Relaxed structures: P-6m2 ZrTe(10-10) on Fm-3m NaCl(100)

1 cell of ZrTe(10-10) on 1 of NaCl(100), with [0001] along [011]; the film is strained by +3.7% and +1.3% in the plane and −2.1% along its normal. The learned potential PET-MAD placed the film on the substrate, for up to three pairs of terminations. DFT then relaxed up to 6 Å on each side of the interface, with the rest of the substrate held and the rest of the film rigid, and the same atoms of each slab alone.

The interface (7 Cl, 7 Na, 4 Te and 4 Zr atoms), relaxed in r2SCAN+rVV10:
22
Lattice="3.9255 0 0 0 3.9255 0 0 0 43.2" pbc="T T F"
Cl 1.966 1.96 6.545
Na 0.003 3.925 6.651
Na 1.974 1.968 9.359
Cl 0.003 3.925 9.39
Na 0 0 12.157
Cl 1.963 1.963 12.157
Cl 0 0 14.933
Na 1.963 1.963 14.933
Na 0 0 17.709
Cl 1.963 1.963 17.709
Cl 3.907 0.008 20.473
Na 1.944 1.97 20.507
Na 3.897 0.015 23.198
Cl 1.934 1.978 23.318
Te 3.876 0.033 26.418
Zr 1.912 1.996 27.556
Te 3.874 1.997 29.716
Zr 1.912 0.035 30.749
Te 3.874 0.033 32.917
Zr 1.912 1.995 33.986
Te 3.873 2.01 36.215
Zr 1.91 0.046 36.653

The strained slab of P-6m2 ZrTe(10-10) alone (4 Te and 4 Zr atoms), relaxed in r2SCAN+rVV10:
8
Lattice="3.9255 0 0 0 3.9255 0 0 0 24" pbc="T T F"
Te 3.875 0.028 6.855
Zr 1.912 1.989 8.036
Te 3.873 1.994 10.202
Zr 1.911 0.033 11.246
Te 3.871 0.025 13.41
Zr 1.91 1.987 14.479
Te 3.871 2.001 16.707
Zr 1.908 0.038 17.145
